Relaxed crystal structures

CoS2 (P-3m1), relaxed in r2SCAN+rVV10:
{"group": "P-3m1", "cell": {"a": 3.288, "c": 4.775}, "sites": [["Co", "1a", 0, 0, 0], ["S", "2d", "1/3", "2/3", 0.2447]]}

VMn2 (P-3m1), relaxed in r2SCAN:
{"group": "P-3m1", "cell": {"a": 4.277, "c": 2.634}, "sites": [["V", "1a", 0, 0, 0], ["Mn", "2d", "1/3", "2/3", 0.3162]]}

Cr2Al (P-3m1), relaxed in r2SCAN+rVV10:
{"group": "P-3m1", "cell": {"a": 4.211, "c": 2.6}, "sites": [["Al", "1a", 0, 0, 0], ["Cr", "2d", "1/3", "2/3", 0.3707]]}

Cr2Ge (P-3m1), relaxed in r2SCAN:
{"group": "P-3m1", "cell": {"a": 4.316, "c": 2.833}, "sites": [["Ge", "1a", 0, 0, 0], ["Cr", "2d", "1/3", "2/3", 0.2184]]}

Cr2Ga (P-3m1), relaxed in r2SCAN+rVV10:
{"group": "P-3m1", "cell": {"a": 4.216, "c": 2.613}, "sites": [["Ga", "1a", 0, 0, 0], ["Cr", "2d", "1/3", "2/3", 0.3667]]}

Cr2Zn (P-3m1), relaxed in r2SCAN:
{"group": "P-3m1", "cell": {"a": 4.271, "c": 2.57}, "sites": [["Zn", "1a", 0, 0, 0], ["Cr", "2d", "1/3", "2/3", 0.3641]]}

Cr2Mn (P-3m1), relaxed in r2SCAN+rVV10:
{"group": "P-3m1", "cell": {"a": 4.251, "c": 2.604}, "sites": [["Mn", "1a", 0, 0, 0], ["Cr", "2d", "1/3", "2/3", 0.334]]}
